Relaxed surfaces of Ba2Cs2Zn3P4 (P-3m1)

Miller indices refer to the conventional cell with roughly a = 8.4 Å, c = 10.0 Å. A slab's termination, or an adsorbate's site, needn't be the most stable one. Unless it was free, the lattice is the bulk crystal's, which may come from another functional.

A (0001) slab (8 Ba, 8 Cs, 16 P and 12 Zn atoms), relaxed in r2SCAN with the first 26 atoms held:
44
Lattice="8.5507 0 0 -4.2753 7.4051 0 0 0 36.7513" pbc="T T F"
Ba 0 0 13.283
Ba 4.275 0 13.283
Ba -2.138 3.703 13.283
Ba 2.138 3.703 13.283
P 0 2.438 15.505
P 4.275 2.468 15.536
P -2.164 6.186 15.505
P 2.164 6.186 15.505
Zn 1.996 1.153 15.626
Zn 6.554 1.153 15.626
Zn 4.275 5.1 15.626
Cs 0 0 18.376
Cs 4.275 0 18.376
Cs -2.138 3.703 18.376
Cs 2.138 3.703 18.376
Zn 0 2.305 21.125
Zn -2.279 6.253 21.125
Zn 2.279 6.253 21.125
P 2.112 1.219 21.246
P 6.439 1.219 21.246
P 0 4.937 21.215
P 4.275 4.967 21.246
Ba 0 0 23.468
Ba 4.275 0 23.468
Ba -2.138 3.703 23.468
Ba 2.138 3.703 23.468
Cs 2.359 3.427 8.663
Cs 6.191 3.427 8.663
Zn -2.263 6.322 10.82
Zn 2.263 6.322 10.82
P 0 4.943 10.921
Zn 0 2.232 10.956
P 4.275 5.045 10.989
P 2.119 1.24 11.176
P 6.432 1.24 11.176
P 0 2.386 25.663
P 4.275 2.468 25.711
P -2.209 6.212 25.663
P 2.209 6.212 25.663
Zn 2.097 1.211 25.856
Zn 6.453 1.211 25.856
Zn 4.275 4.983 25.856
Cs 0 4.937 27.822
Cs 0 0 28.349

A (10-10) slab (8 Ba, 8 Cs, 16 P and 12 Zn atoms), relaxed in r2SCAN with the first 18 atoms held:
44
Lattice="8.5507 0 0 0 10.1856 0 0 0 31.1902" pbc="T T F"
Zn 2.279 7.842 13.045
Zn 6.272 7.842 13.045
P 2.164 2.222 13.112
P 6.387 2.222 13.112
Zn 4.275 2.343 14.198
P 4.275 7.963 14.331
P 0 7.932 14.361
Ba 2.138 0 15.595
Ba 6.413 0 15.595
Cs 2.138 5.093 15.595
Cs 6.413 5.093 15.595
P 4.275 2.253 16.829
P 0 2.222 16.86
Zn 0 7.842 16.993
Zn 1.996 2.343 18.145
Zn 6.554 2.343 18.145
P 2.112 7.963 18.079
P 6.439 7.963 18.079
Cs 6.564 4.852 8.127
Ba 2.093 0.366 8.317
P 4.241 2.291 9.415
P 0.042 2.264 9.562
Zn 4.302 7.731 10.275
Zn 6.385 2.308 10.619
P 2.126 8.1 10.598
Zn 2.187 2.447 10.742
P 6.476 7.709 10.697
Ba 4.328 0.174 11.846
Ba 8.508 0.043 11.908
Cs 4.256 4.926 11.928
Cs 0.083 5.082 11.899
Cs 4.358 5.103 19.291
Cs 8.531 5.26 19.262
Ba 0.053 10.012 19.344
Ba 4.232 10.143 19.282
Zn 6.462 7.739 20.448
P 2.201 2.476 20.493
P 6.402 2.085 20.592
Zn 2.11 7.878 20.572
Zn 0.027 2.455 20.915
P 4.318 7.922 21.628
P 8.516 7.894 21.775
Ba 6.368 9.819 22.873
Cs 2.289 5.334 23.064

A (0001) slab (8 Ba, 8 Cs, 16 P and 12 Zn atoms), relaxed in r2SCAN with the first 22 atoms held:
44
Lattice="8.5507 0 0 -4.2753 7.4051 0 0 0 34.0018" pbc="T T F"
P 0 2.438 12.756
P 4.275 2.468 12.786
P -2.164 6.186 12.756
P 2.164 6.186 12.756
Zn 1.996 1.153 12.877
Zn 6.554 1.153 12.877
Zn 4.275 5.1 12.877
Cs 0 0 15.626
Cs 4.275 0 15.626
Cs -2.138 3.703 15.626
Cs 2.138 3.703 15.626
Zn 0 2.305 18.376
Zn -2.279 6.253 18.376
Zn 2.279 6.253 18.376
P 2.112 1.219 18.497
P 6.439 1.219 18.497
P 0 4.937 18.466
P 4.275 4.967 18.497
Ba 0 0 20.719
Ba 4.275 0 20.719
Ba -2.138 3.703 20.719
Ba 2.138 3.703 20.719
Zn 0 2.411 7.965
Zn -2.187 6.2 7.965
Zn 2.187 6.2 7.965
P 0 4.937 8.268
P 2.013 1.162 8.38
P 6.538 1.162 8.38
P 4.275 5.081 8.38
Ba -2.124 3.71 10.44
Ba 2.124 3.71 10.44
Ba 0 7.39 10.44
Ba 0 0 10.52
P 0 2.42 23.031
P -2.179 6.195 23.031
P 2.179 6.195 23.031
Zn 1.983 1.145 23.109
Zn 6.568 1.145 23.109
P 4.275 2.468 23.068
Zn 4.275 5.116 23.109
Cs -2.018 3.772 25.564
Cs 2.018 3.772 25.564
Cs 0 7.267 25.564
Cs 0 0 26.021

A (0001) slab (8 Ba, 8 Cs, 16 P and 12 Zn atoms), relaxed in r2SCAN with the first 22 atoms held:
44
Lattice="8.5507 0 0 -4.2753 7.4051 0 0 0 34.0018" pbc="T T F"
P 0 2.438 12.756
P 4.275 2.468 12.786
P -2.164 6.186 12.756
P 2.164 6.186 12.756
Zn 1.996 1.153 12.877
Zn 6.554 1.153 12.877
Zn 4.275 5.1 12.877
Cs 0 0 15.626
Cs 4.275 0 15.626
Cs -2.138 3.703 15.626
Cs 2.138 3.703 15.626
Zn 0 2.305 18.376
Zn -2.279 6.253 18.376
Zn 2.279 6.253 18.376
P 2.112 1.219 18.497
P 6.439 1.219 18.497
P 0 4.937 18.466
P 4.275 4.967 18.497
Ba 0 0 20.719
Ba 4.275 0 20.719
Ba -2.138 3.703 20.719
Ba 2.138 3.703 20.719
Zn 0 2.415 7.969
Zn -2.184 6.198 7.969
Zn 2.184 6.198 7.969
P 0 4.937 8.27
P 2.012 1.162 8.383
P 6.539 1.162 8.383
P 4.275 5.082 8.383
Ba -2.125 3.71 10.443
Ba 2.125 3.71 10.443
Ba 0 7.391 10.443
Ba 0 0 10.52
Zn 1.992 1.15 23.103
Zn 6.558 1.15 23.103
P 0 2.418 23.051
P 4.275 2.468 23.097
Zn 4.275 5.105 23.103
P -2.181 6.196 23.051
P 2.181 6.196 23.051
Cs -2.009 3.777 25.543
Cs 2.009 3.777 25.543
Cs 0 7.257 25.543
Cs 0 0 25.922

A (01-11) slab (8 Ba, 8 Cs, 16 P and 12 Zn atoms), relaxed in r2SCAN with the first 15 atoms held:
44
Lattice="8.5507 0 0 -4.2753 12.593 0 0 0 28.359" pbc="T T F"
P -2.164 10.079 12.19
P 2.164 10.079 12.19
Zn 0 3.251 12.356
Zn -2.279 11.375 14.18
Zn 2.279 11.375 14.18
P 0 4.725 14.537
P 4.275 4.718 14.58
Ba 2.138 2.177 14.864
Ba 6.413 2.177 14.864
Cs 0 8.474 14.864
Cs 4.275 8.474 14.864
P 4.275 12.229 15.148
P 0 12.222 15.191
Zn 2.279 5.572 15.549
Zn 6.272 5.572 15.549
Cs 0.046 3.962 8.044
P 0.199 7.642 8.432
Ba 2.143 10.588 8.543
P 0.067 0.254 8.634
P 4.312 0.375 8.786
Zn 2.297 7.46 8.856
Ba -1.902 10.059 8.852
Cs 4.316 4.066 9.303
Zn 2.11 1.116 9.529
P 4.371 7.944 9.515
Zn 6.535 1.179 9.566
Cs -1.59 6.571 11.409
Zn 4.241 9.329 11.401
P 2.079 2.497 11.615
P 6.486 2.527 11.6
Ba -4.255 12.558 11.798
Ba 0.022 12.544 11.901
Cs 2.279 6.191 11.984
Zn 4.269 0.8 17.155
P -2.111 6.869 17.593
P 2.107 6.874 17.589
Zn 4.274 7.361 17.869
Ba 4.27 4.333 17.998
Ba -0.005 4.38 17.97
P 2.342 1.74 18.402
P 6.227 1.763 18.362
Cs -0.008 9.659 18.498
Cs 4.269 11.804 18.518
Zn 4.297 1.589 19.51

A (11-22) slab (16 Ba, 16 Cs, 32 P and 24 Zn atoms), relaxed in r2SCAN with the first 32 atoms held:
88
Lattice="13.2989 0 0 0 14.8102 0 0 0 29.8545" pbc="T T F"
P 9.527 4.937 13.101
P 9.503 12.372 13.082
Zn 9.596 2.305 13.159
Ba 6.427 3.703 13.29
Cs 13.076 3.703 13.29
Ba 6.427 11.108 13.29
Cs 13.076 11.108 13.29
Zn 3.258 5.1 13.421
P 3.327 2.468 13.479
P 3.35 9.843 13.498
P 8.146 1.219 14.699
P 8.112 8.624 14.739
Zn 8.312 13.658 14.688
Ba 5.052 0 14.927
Cs 11.702 0 14.927
Zn 8.131 6.253 14.905
Ba 5.052 7.405 14.927
Cs 11.702 7.405 14.927
Zn 1.974 8.558 14.95
P 1.993 6.186 15.116
Zn 1.792 1.153 15.166
P 1.959 13.591 15.156
P 6.754 4.967 16.356
Zn 6.847 9.71 16.434
P 6.778 12.342 16.376
Ba 3.678 3.703 16.564
Cs 10.327 3.703 16.564
Ba 3.678 11.108 16.564
Cs 10.327 11.108 16.564
Zn 0.509 12.505 16.695
P 0.601 2.438 16.773
P 0.578 9.873 16.753
Ba 10.872 7.522 7.95
Cs 4.182 7.744 8.303
P 0.553 8.669 8.348
P 7.107 13.283 8.509
Zn 6.35 0.498 8.968
Zn 0.217 6.577 8.984
P 12.133 4.955 9.615
Cs 2.525 11.476 9.567
Zn 12.333 9.873 9.848
Ba 9.64 3.136 9.906
Cs 2.977 3.737 9.859
Ba 9.12 11.213 9.992
P 12.298 12.198 10.047
P 6.199 2.394 10.201
Zn 5.819 12.384 10.201
P 5.967 9.9 10.389
P 10.546 8.457 10.801
Zn 10.804 6.144 11.244
P 11.043 1.142 11.633
Zn 11.024 13.52 11.587
Cs 1.308 14.641 11.621
Ba 7.965 14.699 11.586
Zn 4.79 1.137 11.685
Ba 7.724 7.532 11.722
P 4.612 6.229 11.806
Cs 1.075 7.594 11.904
Zn 4.509 8.654 11.862
P 4.823 13.638 11.971
Zn 5.48 6.17 17.999
P 5.301 8.568 17.97
Ba 2.204 0.023 18.136
P 5.247 1.136 18.068
Ba 2.025 7.265 18.079
Cs 8.784 0.104 18.152
Zn 12.483 1.277 18.236
Cs 8.815 7.362 18.215
Zn 5.327 13.62 18.277
P 12.507 13.626 18.455
P 12.371 6.056 18.601
P 4.007 4.879 19.484
Zn 11.984 8.044 19.47
Zn 4.029 2.39 19.718
Ba 0.447 11.049 19.683
P 3.895 12.337 19.717
Cs 7.506 3.309 19.846
Ba 0.898 3.843 19.838
P 11.232 2.41 19.916
Zn 10.928 4.884 20.14
Cs 7.072 10.807 20.127
P 11.009 9.695 20.621
Zn 3.433 14.18 20.912
P 2.426 1.351 21.221
Ba 12.687 0.215 21.344
Zn 10.171 7.745 21.425
P 9.268 5.734 21.526
Cs 5.871 6.694 21.851
